Relaxed structures from a DFT study of interstitial Ag in SiC (P63mc)

They can include metastable forms and reference structures, such as a clean host or a free molecule. Learned potentials proposed many of the starting structures, and made any amorphous part.

A periodic cell (AgC80Si80, charge +2, net moment 0.5 μB), relaxed in HSE06:
161
Lattice="-6.1558 10.6622 0 7.6948 -2.6655 -10.0772 -12.3116 -5.3311 0" pbc="T T T"
Si -3.075 -5.26 -10.05
Si -4.61 -2.662 -10.075
Si -3.062 -0.005 -10.075
Si -4.599 2.66 -10.073
Si -0.07 5.289 -10.054
Si 7.596 -2.609 -9.989
Si -6.091 -0.035 -10.047
Si -7.596 2.721 -9.985
Si 3.08 5.218 -9.986
C -6.154 -5.328 -8.193
C -3.079 -5.315 -8.172
C -7.692 -2.663 -8.192
C -4.619 -2.663 -8.189
C -1.542 -2.662 -8.191
C 1.537 -2.665 -8.193
C 4.615 -2.669 -8.196
C -6.14 -0.007 -8.167
C -3.077 -0.001 -8.188
C 0 0.002 -8.193
C 3.08 0.002 -8.195
C -4.615 2.664 -8.186
C -1.544 2.662 -8.19
C 1.536 2.668 -8.195
C -6.159 5.333 -8.19
C -3.085 5.327 -8.191
C -0.02 5.32 -8.178
C -9.231 -0.008 -8.147
C -10.78 2.671 -8.149
C -7.683 2.673 -8.143
Si -6.156 -3.554 -7.556
Si -0.003 -3.552 -7.566
Si -3.083 -3.545 -7.554
Si -1.538 -0.887 -7.565
Si 1.54 -0.888 -7.569
Si 4.619 -0.889 -7.57
Si -3.077 1.772 -7.553
Si -0.004 1.777 -7.567
Si 3.079 1.779 -7.57
Si -4.621 4.442 -7.555
Si 1.523 4.439 -7.552
Si -3.081 7.103 -7.569
Si -0.012 7.096 -7.554
Si -4.618 -6.203 -7.541
Si -7.678 -0.898 -7.537
Si -4.605 -0.894 -7.542
Si -9.231 1.779 -7.542
Si -6.138 1.769 -7.534
Si -1.555 4.433 -7.548
Si -7.695 4.461 -7.537
C -7.688 -6.225 -5.678
C -6.163 -3.556 -5.663
C -3.098 -3.56 -5.672
C -9.235 -3.544 -5.678
C -10.773 -0.873 -5.674
C -7.69 -0.888 -5.653
C -4.616 -0.892 -5.654
C -1.546 -0.893 -5.674
C 1.539 -0.888 -5.675
C -12.3 1.768 -5.675
C -9.227 1.781 -5.66
C -6.15 1.776 -5.651
C -3.077 1.775 -5.66
C 0 1.786 -5.676
C -10.775 4.443 -5.657
C -7.697 4.447 -5.653
C -4.619 4.443 -5.661
C -1.543 4.44 -5.659
C -6.166 7.105 -5.675
C -3.071 7.103 -5.677
Si -1.564 -2.678 -5.083
Si -0.008 0.005 -5.076
Si 3.086 0.005 -5.078
Si 1.539 2.691 -5.083
Si -4.618 7.988 -5.077
Si -1.518 7.985 -5.085
Si -6.157 -5.332 -5.04
Si -7.696 -2.664 -5.039
Si -4.627 -2.668 -5.038
Si -9.229 0.006 -5.041
Si -6.151 0 -5.03
Si -3.08 -0.001 -5.038
Si -10.767 2.665 -5.042
Si -7.689 2.669 -5.034
Si -4.613 2.667 -5.034
Si -1.54 2.666 -5.04
Si -9.239 5.33 -5.037
Si -6.157 5.332 -5.038
Si -3.079 5.33 -5.041
Si -0.002 5.33 -5.044
C -9.201 -5.311 -3.196
C -4.641 -2.672 -3.152
C -10.77 -2.57 -3.201
C -12.304 0.004 -3.157
C -9.226 0.017 -3.154
C -0.035 0.02 -3.195
C -13.766 2.621 -3.201
C -10.757 2.661 -3.155
C -9.247 5.317 -3.152
C -3.072 5.33 -3.15
C -7.785 7.946 -3.199
C -4.618 7.958 -3.197
C -7.701 -2.659 -3.149
C -6.157 0.002 -3.146
C -3.088 -0.004 -3.148
C -7.688 2.669 -3.15
C -4.614 2.667 -3.148
C -1.538 2.671 -3.15
C -12.31 5.326 -3.15
C -6.162 5.328 -3.148
Si -10.772 -4.277 -2.629
Si -15.245 3.474 -2.631
Si -6.304 8.801 -2.633
Si -7.68 -4.433 -2.526
Si -12.324 -1.752 -2.521
Si -6.165 -1.771 -2.518
Si -3.121 -1.78 -2.522
Si -9.218 -1.742 -2.521
Si -13.834 0.867 -2.522
Si -10.766 0.892 -2.52
Si -7.689 0.898 -2.519
Si -4.622 0.891 -2.519
Si -1.557 0.896 -2.529
Si -9.227 3.546 -2.52
Si -12.273 3.552 -2.521
Si -6.154 3.552 -2.519
Si -3.078 3.555 -2.52
Si -10.776 6.216 -2.519
Si -7.716 6.187 -2.521
Si -4.618 6.203 -2.529
Ag -16.932 4.439 -1.469
C -10.772 -4.318 -0.563
C -12.315 -1.761 -0.628
C -9.228 -1.753 -0.627
C -6.16 -1.769 -0.626
C -13.839 0.879 -0.628
C -10.77 0.89 -0.626
C -7.693 0.895 -0.626
C -4.625 0.892 -0.627
C -1.571 0.905 -0.629
C -15.28 3.496 -0.561
C -12.289 3.55 -0.626
C -9.229 3.547 -0.627
C -6.156 3.549 -0.627
C -3.079 3.555 -0.627
C -13.82 6.239 -0.626
C -10.77 6.217 -0.626
C -7.711 6.2 -0.629
C -4.618 6.186 -0.629
C -6.267 8.823 -0.562
C -9.26 8.88 -0.629
Si -13.855 -2.65 -0.001
Si -7.692 -2.646 0.001
Si -15.377 -0.012 -0.001
Si -9.227 0.015 -0.001
Si -6.159 0.005 -0.003
Si -3.101 -0.005 -0.004
Si -7.691 2.664 -0.002
Si -4.617 2.665 -0.004
Si -9.243 5.316 0
Si -6.169 5.314 -0.004
Si -10.792 7.991 0

A periodic cell (AgC80Si80, charge +1), relaxed in HSE06:
161
Lattice="-6.1558 10.6622 0 7.6948 -2.6655 -10.0772 -12.3116 -5.3311 0" pbc="T T T"
Si -3.075 -5.255 -10.054
Si -6.091 -0.027 -10.05
Si -0.069 5.297 -10.058
Si 7.598 -2.604 -9.993
Si -7.597 2.728 -9.99
Si 3.079 5.226 -9.992
C -6.153 -5.322 -8.196
C -3.078 -5.309 -8.174
C -7.691 -2.657 -8.195
C -4.617 -2.657 -8.191
C -1.541 -2.657 -8.194
C 1.538 -2.659 -8.196
C 4.616 -2.664 -8.199
C -9.231 -0.003 -8.15
C -6.138 -0.002 -8.169
C -3.076 0.004 -8.191
C 0.001 0.007 -8.195
C 3.081 0.008 -8.197
C -10.78 2.677 -8.152
C -4.615 2.669 -8.188
C -1.544 2.668 -8.193
C 1.536 2.674 -8.198
C -6.159 5.338 -8.193
C -3.085 5.332 -8.193
C -0.021 5.324 -8.18
C -7.682 2.678 -8.146
Si -6.155 -3.547 -7.56
Si -3.083 -3.539 -7.557
Si -0.003 -3.547 -7.57
Si -1.538 -0.881 -7.568
Si 1.54 -0.881 -7.571
Si 4.62 -0.883 -7.574
Si -3.076 1.778 -7.557
Si -0.004 1.784 -7.571
Si 3.079 1.787 -7.574
Si -4.621 4.447 -7.558
Si -1.554 4.439 -7.552
Si 1.523 4.446 -7.556
Si -3.081 7.109 -7.572
Si -0.011 7.101 -7.557
Si -4.617 -6.197 -7.545
Si -7.678 -0.89 -7.542
Si -4.605 -0.888 -7.546
Si -9.23 1.785 -7.546
Si -6.138 1.775 -7.538
Si -7.695 4.467 -7.541
C -7.687 -6.219 -5.682
C -6.162 -3.55 -5.666
C -3.097 -3.554 -5.674
C -9.234 -3.538 -5.682
C -10.773 -0.867 -5.677
C -7.689 -0.882 -5.656
C -4.615 -0.887 -5.656
C -1.546 -0.887 -5.677
C 1.54 -0.882 -5.678
C -12.3 1.774 -5.677
C -9.227 1.787 -5.663
C -6.149 1.782 -5.653
C -3.077 1.78 -5.662
C 0 1.792 -5.679
C -10.774 4.449 -5.659
C -4.619 4.449 -5.663
C -1.543 4.446 -5.661
C -7.696 4.453 -5.656
C -6.165 7.111 -5.678
C -3.071 7.109 -5.68
Si -1.564 -2.672 -5.084
Si -0.008 0.011 -5.079
Si 3.087 0.012 -5.081
Si 1.539 2.695 -5.086
Si -4.618 7.994 -5.079
Si -1.519 7.991 -5.087
Si -6.157 -5.326 -5.043
Si -7.696 -2.658 -5.042
Si -4.627 -2.662 -5.041
Si -9.229 0.012 -5.044
Si -6.151 0.005 -5.033
Si -3.079 0.003 -5.041
Si -10.767 2.67 -5.045
Si -7.688 2.674 -5.038
Si -4.613 2.672 -5.037
Si -1.54 2.671 -5.043
Si -9.239 5.335 -5.04
Si -6.157 5.338 -5.041
Si -3.079 5.335 -5.044
Si -0.002 5.335 -5.047
C -9.198 -5.304 -3.201
C -7.699 -2.652 -3.152
C -4.64 -2.667 -3.154
C -10.77 -2.565 -3.203
C -12.304 0.009 -3.16
C -9.225 0.023 -3.157
C -3.086 0.001 -3.15
C -0.035 0.026 -3.2
C -13.767 2.627 -3.204
C -10.757 2.666 -3.158
C -7.687 2.674 -3.153
C -4.613 2.673 -3.15
C -1.537 2.677 -3.152
C -12.309 5.331 -3.153
C -9.246 5.323 -3.154
C -6.161 5.334 -3.151
C -3.072 5.336 -3.152
C -7.783 7.952 -3.201
C -4.617 7.964 -3.2
C -6.156 0.008 -3.149
Si -10.77 -4.274 -2.63
Si -15.246 3.482 -2.631
Si -6.302 8.808 -2.631
Si -7.68 -4.427 -2.53
Si -6.164 -1.766 -2.52
Si -3.12 -1.775 -2.523
Si -12.322 -1.747 -2.523
Si -9.218 -1.737 -2.523
Si -13.834 0.873 -2.524
Si -10.766 0.897 -2.522
Si -7.689 0.903 -2.522
Si -4.622 0.897 -2.521
Si -1.555 0.901 -2.531
Si -12.274 3.558 -2.523
Si -9.227 3.552 -2.522
Si -6.153 3.557 -2.522
Si -3.077 3.56 -2.522
Si -10.776 6.221 -2.521
Si -7.716 6.193 -2.523
Si -4.617 6.21 -2.531
Ag -16.932 4.444 -1.468
C -10.77 -4.311 -0.565
C -12.314 -1.755 -0.63
C -6.161 -1.764 -0.628
C -9.228 -1.747 -0.63
C -13.837 0.885 -0.63
C -10.769 0.895 -0.629
C -7.692 0.901 -0.629
C -4.624 0.897 -0.629
C -1.571 0.91 -0.631
C -15.277 3.5 -0.562
C -12.287 3.555 -0.628
C -9.228 3.552 -0.629
C -6.155 3.555 -0.629
C -3.077 3.561 -0.629
C -13.819 6.244 -0.629
C -10.771 6.222 -0.628
C -7.712 6.205 -0.631
C -4.617 6.192 -0.631
C -6.27 8.826 -0.563
C -9.262 8.884 -0.631
Si -13.854 -2.644 -0.005
Si -7.692 -2.641 -0.003
Si -15.376 -0.004 -0.005
Si -12.305 0.01 -0.002
Si -9.227 0.021 -0.004
Si -6.159 0.011 -0.006
Si -3.1 0.001 -0.008
Si -10.757 2.667 -0.002
Si -7.691 2.671 -0.006
Si -4.617 2.672 -0.007
Si -12.294 5.331 0
Si -9.242 5.322 -0.003
Si -6.169 5.322 -0.008
Si -10.791 7.998 -0.003

A periodic cell (AgC80Si80, charge -1), relaxed in HSE06:
161
Lattice="-6.1558 10.6622 0 7.6948 -2.6655 -10.0772 -12.3116 -5.3311 0" pbc="T T T"
Si -0.01 -5.331 -10.072
Si -4.612 -2.665 -10.075
Si -9.23 -0.011 -10.069
Si -6.146 -0.001 -10.065
Si -4.621 2.666 -10.07
Si -0.015 5.328 -10.074
Si -3.077 -5.292 -9.985
Si -10.813 2.698 -9.903
Si -7.658 2.699 -9.901
C -6.146 -5.328 -8.191
C -7.677 -2.653 -8.218
C -4.613 -2.657 -8.183
C -1.54 -2.662 -8.192
C 1.534 -2.678 -8.216
C 4.608 -2.675 -8.192
C -9.227 0.01 -8.187
C -6.146 0.002 -8.173
C -3.081 0.004 -8.197
C -0.001 0.003 -8.212
C 3.085 0 -8.212
C -4.613 2.663 -8.177
C -1.552 2.671 -8.219
C 1.542 2.678 -8.214
C -6.162 5.329 -8.179
C -3.085 5.328 -8.191
C -0.018 5.331 -8.19
C -3.077 -5.272 -8.093
C -10.825 2.641 -8.054
C -7.643 2.644 -8.051
Si -6.152 -3.551 -7.561
Si -0.005 -3.553 -7.564
Si -7.689 -0.885 -7.556
Si -4.614 -0.888 -7.551
Si -1.543 -0.887 -7.576
Si 1.54 -0.902 -7.601
Si 4.628 -0.894 -7.575
Si -3.073 1.778 -7.561
Si -0.012 1.791 -7.604
Si 3.097 1.791 -7.604
Si -4.621 4.441 -7.551
Si -1.547 4.436 -7.562
Si 1.536 4.463 -7.58
Si -3.087 7.107 -7.566
Si -4.615 -6.207 -7.517
Si -3.078 -3.524 -7.513
Si -9.233 1.777 -7.512
Si -6.123 1.762 -7.494
Si -7.699 4.455 -7.514
Si -0.036 7.09 -7.504
C -7.683 -6.227 -5.701
C -6.151 -3.552 -5.664
C -9.191 -3.517 -5.745
C -7.69 -0.88 -5.66
C -4.616 -0.888 -5.657
C -1.548 -0.891 -5.703
C 1.54 -0.935 -5.739
C -10.773 -0.846 -5.71
C -3.078 1.776 -5.664
C -0.038 1.814 -5.746
C -4.618 4.441 -5.656
C -1.545 4.442 -5.666
C -6.164 7.104 -5.668
C -3.08 7.102 -5.671
C -3.083 -3.538 -5.632
C -12.332 1.766 -5.629
C -9.231 1.779 -5.629
C -6.136 1.769 -5.616
C -10.776 4.447 -5.631
C -7.694 4.448 -5.628
Si 1.541 2.691 -5.157
Si -7.691 -2.662 -5.053
Si -1.543 -2.654 -5.05
Si 0.027 0.019 -5.127
Si 3.055 0.017 -5.127
Si -1.539 2.665 -5.053
Si -4.62 7.989 -5.065
Si -6.168 -5.331 -5.037
Si -4.621 -2.661 -5.029
Si -9.235 0.001 -5.035
Si -6.151 -0.005 -5.021
Si -3.069 -0.003 -5.045
Si -10.781 2.663 -5.027
Si -7.688 2.665 -5.023
Si -4.605 2.664 -5.023
Si -9.237 5.339 -5.023
Si -6.156 5.333 -5.031
Si -3.075 5.331 -5.04
Si -0.003 5.324 -5.034
Si -1.545 8.001 -5.048
Si 1.543 1.023 -3.528
C -9.107 -5.389 -3.258
C -0.129 -0.063 -3.259
C -7.704 -2.671 -3.152
C -10.769 -2.52 -3.236
C -3.094 -0.004 -3.151
C -13.822 2.637 -3.161
C -1.528 2.657 -3.152
C -3.07 5.325 -3.151
C -7.73 7.963 -3.162
C -4.617 7.975 -3.17
C -4.63 -2.668 -3.144
C -12.311 -0.006 -3.147
C -9.227 0.007 -3.146
C -6.162 -0.007 -3.139
C -10.772 2.66 -3.141
C -7.689 2.667 -3.139
C -4.608 2.665 -3.14
C -12.303 5.33 -3.145
C -9.238 5.322 -3.14
C -6.153 5.328 -3.145
Si -15.331 3.508 -2.558
Si -6.217 8.834 -2.559
Si -7.692 -4.454 -2.518
Si -12.301 -1.776 -2.517
Si -9.238 -1.769 -2.518
Si -6.169 -1.785 -2.516
Si -3.094 -1.779 -2.522
Si -13.836 0.876 -2.525
Si -10.772 0.882 -2.518
Si -7.697 0.89 -2.519
Si -4.622 0.882 -2.521
Si -1.546 0.873 -2.522
Si -9.235 3.547 -2.519
Si -3.064 3.548 -2.52
Si -12.305 3.555 -2.517
Si -6.15 3.553 -2.519
Si -10.776 6.217 -2.52
Si -7.704 6.202 -2.522
Si -4.611 6.21 -2.527
Ag -10.779 -5.472 -1.723
C -12.303 -1.774 -0.618
C -9.238 -1.775 -0.618
C -6.163 -1.784 -0.626
C -13.838 0.894 -0.631
C -10.771 0.89 -0.624
C -7.696 0.889 -0.629
C -4.618 0.885 -0.63
C -1.537 0.886 -0.609
C -15.374 3.555 -0.599
C -12.311 3.557 -0.623
C -9.236 3.553 -0.629
C -6.152 3.555 -0.631
C -3.068 3.555 -0.629
C -13.857 6.218 -0.604
C -10.781 6.22 -0.629
C -7.7 6.218 -0.631
C -4.61 6.217 -0.633
C -9.243 8.882 -0.629
C -6.171 8.881 -0.599
C -10.773 -4.388 -0.041
Si -13.839 -2.663 -0.001
Si -15.375 0.005 -0.017
Si -9.234 -0.001 -0.002
Si -6.159 -0.008 -0.016
Si -3.08 -0.004 -0.002
Si -10.774 2.666 -0.004
Si -7.695 2.666 -0.014
Si -4.61 2.665 -0.014
Si -9.244 5.333 -0.017
Si -6.154 5.335 -0.016
Si -10.781 7.994 -0.003

A periodic cell (AgC80Si80, net moment 1 μB), relaxed in HSE06:
161
Lattice="-6.1558 10.6622 0 7.6948 -2.6655 -10.0772 -12.3116 -5.3311 0" pbc="T T T"
Si -4.607 -2.66 -10.068
Si 4.62 -2.667 -10.063
Si -7.705 -2.641 -10.076
Si -9.212 -0.019 -10.073
Si -6.151 0.004 -10.076
Si 3.019 0.005 -10.075
Si -7.68 2.672 -10.067
Si -0.017 5.276 -10.074
Si 5.968 0.118 -10.002
Si 1.551 7.774 -9.999
Ag -2.777 -5.16 -9.818
C -6.176 -5.323 -8.167
C -7.694 -2.665 -8.189
C -4.612 -2.676 -8.182
C -1.532 -2.665 -8.184
C 1.545 -2.666 -8.191
C 4.627 -2.661 -8.19
C -9.23 0.001 -8.187
C -6.155 0 -8.189
C -3.084 -0.009 -8.197
C -0.005 0.005 -8.189
C 3.067 -0.001 -8.191
C -10.774 2.642 -8.166
C -7.699 2.675 -8.181
C -4.622 2.669 -8.193
C -1.546 2.659 -8.191
C 1.538 2.667 -8.194
C -6.147 5.334 -8.18
C -3.068 5.331 -8.189
C -0.003 5.32 -8.189
C -3.091 -5.342 -7.799
Si 0 -3.556 -7.555
Si -7.69 -0.887 -7.555
Si -4.619 -0.895 -7.558
Si -1.544 -0.897 -7.569
Si 1.529 -0.893 -7.566
Si -6.159 1.779 -7.558
Si -3.09 1.768 -7.573
Si -0.003 1.777 -7.565
Si 3.074 1.779 -7.563
Si -4.617 4.448 -7.558
Si -1.544 4.435 -7.562
Si 1.542 4.439 -7.56
Si -3.08 7.105 -7.561
Si -4.622 -6.224 -7.506
Si -3.07 -3.553 -7.494
Si -6.15 -3.542 -7.538
Si 4.601 -0.888 -7.546
Si -9.218 1.775 -7.538
Si -7.686 4.447 -7.492
Si -0.006 7.092 -7.546
C -7.698 -6.226 -5.667
C -9.233 -3.557 -5.672
C -6.147 -3.559 -5.657
C -10.772 -0.886 -5.671
C -7.696 -0.89 -5.667
C -4.626 -0.891 -5.662
C -1.55 -0.891 -5.679
C 1.538 -0.894 -5.676
C -12.318 1.775 -5.667
C -9.233 1.786 -5.658
C -6.16 1.771 -5.663
C -3.094 1.767 -5.684
C -0.003 1.777 -5.673
C -4.609 4.441 -5.66
C -1.54 4.442 -5.674
C -6.156 7.106 -5.654
C -3.076 7.108 -5.666
C -3.078 -3.517 -5.606
C -10.815 4.416 -5.616
C -7.656 4.423 -5.603
Si -3.086 -0.006 -5.056
Si -0.013 -0.014 -5.085
Si 3.082 -0.007 -5.066
Si -1.561 2.66 -5.086
Si 1.541 2.667 -5.052
Si -9.235 5.328 -5.064
Si -0.002 5.337 -5.065
Si -6.164 -5.336 -5.018
Si -7.686 -2.671 -5.048
Si -4.615 -2.659 -5.016
Si -1.539 -2.661 -5.027
Si -9.232 0.009 -5.047
Si -6.16 -0.002 -5.036
Si -10.782 2.659 -5.019
Si -7.688 2.662 -5.016
Si -4.625 2.663 -5.048
Si -6.145 5.328 -5.019
Si -3.076 5.33 -5.044
Si -4.619 7.994 -5.044
Si -1.541 7.994 -5.038
C -9.204 -5.351 -3.188
C -10.763 -2.661 -3.151
C -7.677 -2.676 -3.182
C -12.315 0.033 -3.187
C -9.234 0.018 -3.181
C -3.082 -0.003 -3.157
C -0.015 -0.043 -3.211
C -13.849 2.666 -3.151
C -4.634 2.663 -3.157
C -1.586 2.67 -3.213
C -9.239 5.324 -3.156
C -3.077 5.335 -3.151
C -4.609 7.995 -3.151
C -4.616 -2.663 -3.135
C -6.159 -0.003 -3.145
C -10.777 2.657 -3.138
C -7.699 2.661 -3.137
C -12.315 5.333 -3.137
C -6.148 5.336 -3.134
C -7.693 7.988 -3.141
Si -10.761 -4.518 -2.639
Si -12.372 -1.732 -2.639
Si -1.53 0.892 -2.602
Si -7.691 -4.432 -2.524
Si -9.187 -1.752 -2.539
Si -6.154 -1.781 -2.507
Si -3.072 -1.781 -2.522
Si -13.851 0.896 -2.519
Si -10.763 0.883 -2.524
Si -7.697 0.89 -2.507
Si -4.621 0.888 -2.526
Si -15.381 3.549 -2.519
Si -12.31 3.555 -2.515
Si -9.239 3.552 -2.519
Si -6.169 3.556 -2.518
Si -3.108 3.558 -2.542
Si -10.769 6.218 -2.519
Si -7.705 6.207 -2.523
Si -4.615 6.222 -2.516
Si -6.159 8.858 -2.534
Si -12.114 -3.441 -0.948
C -8.924 -1.602 -0.766
C -10.832 -4.705 -0.734
C -12.57 -1.701 -0.735
C -6.082 -1.777 -0.618
C -13.847 0.895 -0.622
C -10.765 0.871 -0.631
C -7.654 0.947 -0.616
C -4.589 0.898 -0.627
C -1.453 0.936 -0.633
C -9.25 3.545 -0.625
C -15.38 3.556 -0.621
C -12.313 3.557 -0.623
C -6.178 3.574 -0.625
C -3.187 3.581 -0.639
C -13.856 6.234 -0.63
C -10.769 6.224 -0.623
C -7.714 6.19 -0.626
C -4.616 6.223 -0.623
C -6.179 8.776 -0.633
C -9.194 8.9 -0.624
Si -7.646 -2.633 -0.011
Si -9.179 0.02 -0.014
Si -6.145 -0.001 -0.004
Si -10.781 2.652 -0.007
Si -7.699 2.689 0
Si -12.317 5.339 -0.005
Si -9.25 5.312 -0.002
Si -6.16 5.335 -0.004
Si -10.741 8.002 0.001
